Relaxed structures from a DFT study of Ag on Zn's site at the prismatic stacking fault on (11-20) in ZnO (P63mc)

They can include metastable forms and reference structures, such as a clean host or a free molecule. Learned potentials proposed many of the starting structures, and made any amorphous part.

A guest at one site (AgO120Zn119, charge -1), relaxed in r2SCAN:
240
Lattice="10.4233 0 0 0 11.2085 0 -2.6058 0 24.4823" pbc="T T T"
Zn 0.022 0.929 0.709
O 3.25 0.939 0.716
Zn 5.235 0.94 0.718
O 8.48 0.919 0.724
O 0.648 4.679 0.714
Zn 2.625 4.675 0.703
O 5.847 4.708 0.741
Zn 7.816 4.667 0.685
Zn 0.006 6.539 0.695
O 3.236 6.546 0.713
O 8.456 6.54 0.704
Zn 5.214 6.553 0.721
O 0.657 10.27 0.709
Zn 2.634 10.279 0.688
O 5.846 10.27 0.72
Zn 7.824 10.277 0.693
O 0.642 1.87 2.337
Zn 2.619 1.868 2.323
Zn 7.81 1.863 2.302
Zn 0.001 3.731 2.306
O 3.243 3.736 2.327
Zn 5.227 3.724 2.312
O 8.449 3.732 2.316
O 0.626 7.475 2.325
Zn 2.602 7.48 2.317
O 5.844 7.484 2.346
Zn 7.82 7.472 2.308
Zn -0.001 9.344 2.309
O 3.236 9.344 2.326
Zn 5.214 9.347 2.326
O 8.447 9.339 2.327
O 5.841 1.862 2.385
Zn -0.007 0.932 3.931
O 8.442 0.934 3.942
O 0.623 4.667 3.937
Zn 2.602 4.67 3.927
O 5.835 4.668 3.949
Zn 7.811 4.666 3.921
Zn -0.008 6.533 3.926
O 3.227 6.538 3.939
Zn 5.206 6.531 3.935
O 8.439 6.534 3.938
O 0.62 10.272 3.941
Zn 2.597 10.274 3.931
Zn 7.813 10.277 3.929
O 3.225 0.929 3.953
Zn 5.203 0.924 3.964
O 5.836 10.269 3.958
Zn 7.806 1.87 5.546
Zn -0.013 3.731 5.543
Zn 2.593 7.472 5.547
Zn 7.805 7.472 5.543
Zn -0.014 9.332 5.545
O 0.615 1.864 5.56
Zn 2.591 1.872 5.553
O 5.83 1.865 5.583
O 3.222 3.737 5.556
Zn 5.201 3.729 5.55
O 8.434 3.738 5.553
O 0.615 7.465 5.554
O 5.828 7.463 5.564
O 3.221 9.338 5.556
Zn 5.199 9.327 5.556
O 8.433 9.339 5.557
Zn -0.019 0.918 7.16
O 3.218 0.936 7.172
Zn 5.193 0.916 7.175
O 8.43 0.937 7.171
O 0.613 4.659 7.168
Zn 2.588 4.678 7.159
O 5.825 4.658 7.175
Zn 7.8 4.677 7.158
Zn -0.019 6.523 7.158
O 3.218 6.541 7.168
Zn 5.194 6.52 7.165
O 8.43 6.542 7.168
O 0.612 10.262 7.168
Zn 2.587 10.282 7.159
O 5.824 10.261 7.177
Zn 7.799 10.282 7.16
O 0.62 1.856 8.777
Zn 2.595 1.875 8.79
O 5.834 1.856 8.788
Zn 7.809 1.875 8.791
Zn -0.01 3.723 8.789
O 3.227 3.741 8.777
Zn 5.203 3.722 8.795
O 8.438 3.742 8.778
O 0.62 7.459 8.776
Zn 2.596 7.477 8.789
O 5.833 7.457 8.782
Zn 7.808 7.477 8.79
Zn -0.011 9.325 8.789
O 3.227 9.342 8.775
Zn 5.202 9.323 8.796
O 8.438 9.344 8.778
Zn 0.007 0.961 10.373
O 3.251 0.985 10.375
Zn 5.221 0.961 10.382
O 8.461 0.988 10.382
O 0.644 4.607 10.382
Zn 2.615 4.633 10.376
O 5.857 4.605 10.388
Zn 7.826 4.633 10.378
Zn 0.008 6.567 10.376
O 3.251 6.594 10.38
Zn 5.221 6.566 10.381
O 8.462 6.595 10.384
O 0.644 10.208 10.381
Zn 2.614 10.233 10.373
O 5.856 10.207 10.387
Zn 7.826 10.235 10.378
O 0.645 0.991 12.238
Zn 2.615 0.962 12.242
O 5.859 0.988 12.246
O 3.253 4.606 12.24
O 8.465 4.607 12.244
O 0.646 6.596 12.241
O 5.859 6.595 12.246
O 3.251 10.207 12.237
O 8.464 10.208 12.243
Zn 7.828 0.961 12.254
Zn 0.011 4.636 12.254
Zn 5.223 4.635 12.26
Zn 2.617 6.565 12.252
Zn 7.828 6.566 12.256
Zn 0.011 10.239 12.254
Zn 5.221 10.237 12.258
Zn -0.005 1.879 13.833
O 3.236 1.859 13.824
Zn 5.211 1.876 13.845
O 8.444 1.858 13.843
O 0.628 3.744 13.847
Zn 2.605 3.723 13.84
Zn 7.815 3.725 13.845
Zn -0.003 7.479 13.84
O 3.234 7.457 13.842
Zn 5.209 7.477 13.847
O 8.445 7.459 13.85
O 0.626 9.345 13.846
Zn 2.602 9.321 13.833
Zn 7.814 9.326 13.843
O 5.84 3.744 13.853
O 5.839 9.344 13.85
O 0.621 0.937 15.443
Zn 2.596 0.915 15.439
O 3.232 10.262 15.441
O 5.838 0.941 15.458
Zn 7.81 0.923 15.47
Zn -0.005 4.679 15.474
O 3.231 4.662 15.451
Zn 5.205 4.675 15.483
O 8.442 4.661 15.461
O 0.623 6.545 15.457
Zn 2.6 6.522 15.468
O 5.835 6.541 15.462
Zn 7.81 6.523 15.475
Zn -0.01 10.283 15.47
Zn 5.207 10.287 15.474
O 8.439 10.265 15.457
O 3.235 1.859 17.014
Zn 0.013 1.871 17.073
Zn 5.204 1.866 17.097
O 8.46 1.867 17.06
O 0.637 3.739 17.07
Zn 2.621 3.721 17.087
O 5.843 3.735 17.083
Zn 7.819 3.728 17.091
Zn -0.003 7.483 17.08
O 3.238 7.481 17.052
Zn 5.215 7.475 17.091
O 8.444 7.472 17.072
O 0.631 9.347 17.07
Zn 2.609 9.344 17.073
O 5.842 9.342 17.071
Zn 7.817 9.341 17.088
O 0.644 0.94 18.68
Zn 2.629 0.939 18.681
O 5.874 0.92 18.675
Zn 7.838 0.928 18.689
O -1.958 4.678 18.684
Zn 0.019 4.676 18.694
O 3.241 4.706 18.658
Zn 5.211 4.669 18.714
O 0.63 6.547 18.684
O 5.851 6.541 18.695
Zn 7.824 6.538 18.702
Zn 2.608 6.551 18.677
O -1.949 10.269 18.688
Zn 0.028 10.28 18.71
O 3.24 10.269 18.678
Zn 5.218 10.278 18.706
O 3.377 2.011 20.072
O -1.994 1.894 20.279
Zn 0.004 1.89 20.29
Zn 5.282 1.87 20.328
O 0.65 3.753 20.307
Zn 2.637 3.761 20.31
O 5.878 3.771 20.324
Zn 7.843 3.76 20.322
O 3.245 7.442 20.29
O -1.955 7.461 20.313
Zn 0.022 7.465 20.32
Zn 5.217 7.483 20.321
O 0.648 9.331 20.312
Zn 2.633 9.336 20.315
O 5.875 9.334 20.292
Zn 7.84 9.332 20.308
O 0.267 0.937 21.939
O 5.923 0.939 21.941
Zn 7.935 0.939 21.94
Ag 2.554 0.965 21.945
O -1.94 4.685 21.94
Zn 0.039 4.668 21.94
O 3.248 4.689 21.94
Zn 5.226 4.68 21.941
O 0.653 6.544 21.94
Zn 7.832 6.546 21.94
Zn 2.637 6.564 21.94
O 5.856 6.556 21.94
O 3.372 10.022 21.94
O -1.995 10.232 21.94
Zn 0.003 10.241 21.94
Zn 5.281 10.283 21.94
O -1.993 1.895 23.601
Zn 0.005 1.889 23.589
Zn 5.284 1.87 23.554
O 0.651 3.753 23.572
Zn 2.637 3.763 23.571
O 5.879 3.771 23.557
Zn 7.844 3.761 23.558
O 3.245 7.443 23.591
O -1.955 7.461 23.567
Zn 0.023 7.465 23.559
Zn 5.217 7.482 23.56
O 0.648 9.331 23.567
Zn 2.633 9.337 23.565
O 5.875 9.334 23.589
Zn 7.84 9.332 23.572
O 3.38 2.014 23.812

A guest at one site (AgO120Zn119, charge -1), relaxed in r2SCAN:
240
Lattice="10.4233 0 0 0 11.2085 0 -2.6058 0 24.4823" pbc="T T T"
Zn 0.024 0.927 0.709
O 3.255 0.925 0.704
Zn 5.24 0.931 0.702
O 8.482 0.929 0.725
O 0.614 4.697 0.738
Zn 2.611 4.692 0.726
Zn 7.89 4.673 0.691
Zn 0.027 6.564 0.695
O 3.258 6.555 0.709
Zn 5.245 6.565 0.707
O 8.485 6.574 0.694
O 5.852 10.246 0.728
O 0.652 10.264 0.704
Zn 2.63 10.268 0.696
Zn 7.824 10.286 0.697
O 5.986 4.815 0.947
O 0.658 1.865 2.329
Zn 2.635 1.874 2.307
O 5.847 1.864 2.339
Zn 7.825 1.872 2.312
Zn 0.023 3.732 2.328
O 3.251 3.742 2.336
Zn 5.236 3.743 2.337
O 8.481 3.722 2.343
O 0.649 7.482 2.333
Zn 2.626 7.478 2.322
Zn 7.818 7.471 2.304
Zn 0.008 9.342 2.315
O 3.237 9.349 2.333
O 8.458 9.343 2.323
Zn 5.216 9.355 2.34
O 5.849 7.51 2.36
Zn 0.001 0.937 3.928
O 3.238 0.939 3.945
Zn 5.216 0.941 3.945
O 8.449 0.934 3.946
Zn 2.62 4.672 3.942
Zn 7.811 4.667 3.921
Zn 0.003 6.533 3.925
O 3.244 6.54 3.946
Zn 5.228 6.526 3.93
O 8.45 6.536 3.935
O 0.628 10.277 3.944
Zn 2.604 10.284 3.936
Zn 7.822 10.276 3.927
O 0.644 4.672 3.956
O 5.842 4.664 4.003
O 5.845 10.286 3.965
Zn 7.815 1.874 5.549
Zn 2.603 7.475 5.547
Zn 7.813 7.471 5.54
Zn -0.006 9.334 5.545
O 0.622 1.864 5.561
Zn 2.598 1.87 5.55
O 5.838 1.861 5.578
Zn -0.005 3.733 5.551
O 3.227 3.734 5.573
Zn 5.205 3.725 5.583
O 8.443 3.739 5.562
O 0.625 7.468 5.557
O 5.837 7.469 5.569
O 3.229 9.343 5.559
Zn 5.208 9.332 5.555
O 8.441 9.339 5.558
Zn -0.013 0.92 7.16
O 3.223 0.938 7.175
Zn 5.199 0.915 7.171
O 8.436 0.938 7.175
O 0.618 4.663 7.178
Zn 2.591 4.682 7.168
O 5.833 4.663 7.2
Zn 7.806 4.68 7.161
Zn -0.012 6.527 7.158
O 3.225 6.545 7.173
Zn 5.202 6.524 7.165
O 8.437 6.545 7.171
O 0.618 10.264 7.172
Zn 2.593 10.282 7.161
O 5.831 10.261 7.182
Zn 7.806 10.282 7.158
O 0.624 1.856 8.782
Zn 2.599 1.875 8.792
O 5.836 1.854 8.79
Zn 7.812 1.875 8.793
Zn -0.007 3.722 8.793
O 3.23 3.74 8.785
Zn 5.205 3.719 8.807
O 8.442 3.742 8.784
O 0.625 7.461 8.781
Zn 2.6 7.48 8.791
O 5.837 7.46 8.789
Zn 7.812 7.479 8.79
Zn -0.006 9.328 8.79
O 3.231 9.346 8.782
Zn 5.206 9.324 8.798
O 8.442 9.347 8.782
Zn 0.009 0.962 10.378
O 3.251 0.989 10.386
Zn 5.222 0.96 10.384
O 8.463 0.99 10.389
O 0.645 4.609 10.386
Zn 2.614 4.637 10.377
O 5.859 4.607 10.397
Zn 7.828 4.636 10.379
Zn 0.01 6.57 10.377
O 3.252 6.598 10.386
Zn 5.223 6.567 10.383
O 8.463 6.597 10.388
O 0.645 10.21 10.387
Zn 2.615 10.237 10.377
O 5.858 10.208 10.393
Zn 7.828 10.238 10.379
O 0.645 0.99 12.246
O 3.253 4.607 12.241
O 8.463 4.608 12.248
O 0.646 6.597 12.246
O 3.252 10.209 12.245
O 8.463 10.209 12.248
Zn 2.615 0.96 12.254
O 5.858 0.989 12.252
Zn 7.827 0.962 12.258
Zn 0.009 4.637 12.254
Zn 5.222 4.636 12.263
Zn 2.617 6.568 12.255
O 5.858 6.598 12.252
Zn 7.827 6.568 12.258
Zn 0.01 10.238 12.256
Zn 5.222 10.237 12.261
Zn -0.007 1.875 13.842
O 3.23 1.854 13.847
Zn 5.206 1.875 13.846
O 0.623 3.741 13.847
Zn 2.598 3.719 13.831
Zn 7.811 3.722 13.842
Zn -0.006 7.48 13.842
O 3.231 7.46 13.849
Zn 5.206 7.48 13.849
Zn 2.6 9.325 13.84
Zn 7.812 9.327 13.845
O 8.441 1.855 13.853
O 5.837 3.741 13.856
O 8.442 7.461 13.854
O 0.624 9.347 13.852
O 5.837 9.346 13.857
O 3.227 4.663 15.437
O 0.617 0.938 15.46
Zn 2.593 0.915 15.466
O 5.83 0.938 15.463
Zn 7.804 0.92 15.475
Zn -0.014 4.682 15.466
Zn 5.201 4.68 15.478
O 8.435 4.662 15.457
O 0.619 6.545 15.461
Zn 2.596 6.524 15.472
O 5.831 6.545 15.468
Zn 7.806 6.527 15.478
Zn -0.013 10.282 15.473
O 3.225 10.262 15.455
Zn 5.2 10.282 15.48
O 8.436 10.264 15.464
Zn -0.007 1.87 17.085
O 3.232 1.862 17.059
Zn 5.209 1.874 17.089
O 8.439 1.864 17.075
O 0.621 3.735 17.062
Zn 2.598 3.725 17.054
O 5.838 3.739 17.076
Zn 7.812 3.733 17.085
Zn -0.002 7.475 17.088
O 3.231 7.469 17.068
Zn 5.207 7.471 17.098
O 8.443 7.468 17.079
O 0.623 9.343 17.076
Zn 2.602 9.332 17.082
O 5.835 9.339 17.08
Zn 7.812 9.334 17.09
O 3.236 4.664 18.633
O 0.632 0.939 18.69
Zn 2.61 0.941 18.692
O 5.843 0.934 18.691
Zn 7.818 0.937 18.708
O -1.962 4.672 18.68
Zn 0.015 4.672 18.693
Zn 5.206 4.667 18.716
O 0.638 6.54 18.689
Zn 2.622 6.526 18.706
O 5.844 6.536 18.703
Zn 7.82 6.533 18.711
O -1.978 10.277 18.692
Zn -0.002 10.284 18.7
O 3.239 10.286 18.672
Zn 5.216 10.276 18.71
O -1.948 1.864 20.307
Zn 0.029 1.874 20.329
O 3.242 1.865 20.298
Zn 5.22 1.872 20.325
O 0.645 3.742 20.3
Zn 2.63 3.743 20.3
O 5.876 3.722 20.294
Zn 7.84 3.732 20.307
O -1.956 7.482 20.303
Zn 0.02 7.478 20.313
O 3.243 7.51 20.277
Zn 5.212 7.471 20.333
O 0.631 9.35 20.303
O 5.852 9.343 20.314
Zn 7.825 9.342 20.321
Zn 2.61 9.355 20.296
O 3.38 4.816 21.689
O 0.649 0.925 21.932
Zn 2.635 0.931 21.935
O 5.876 0.929 21.912
Zn 7.841 0.927 21.927
O -1.992 4.697 21.898
Zn 0.005 4.692 21.91
Zn 5.285 4.673 21.946
O 0.652 6.556 21.926
Zn 2.639 6.565 21.929
O 5.88 6.574 21.943
Zn 7.845 6.564 21.941
O 3.246 10.246 21.909
O -1.953 10.264 21.932
Zn 0.024 10.268 21.94
Zn 5.218 10.286 21.94
O 3.372 1.618 23.56
O -1.993 1.826 23.559
Zn 0.004 1.836 23.559
Zn 5.282 1.878 23.56
Zn -2.487 3.742 23.559
O 0.267 3.74 23.559
O 5.925 3.742 23.56
Ag 2.554 3.771 23.558
O -1.938 7.488 23.559
Zn 0.04 7.471 23.559
O 3.25 7.492 23.559
Zn 5.227 7.483 23.56
O 0.654 9.346 23.559
Zn 7.834 9.349 23.559
Zn 2.638 9.367 23.559
O 5.858 9.359 23.56
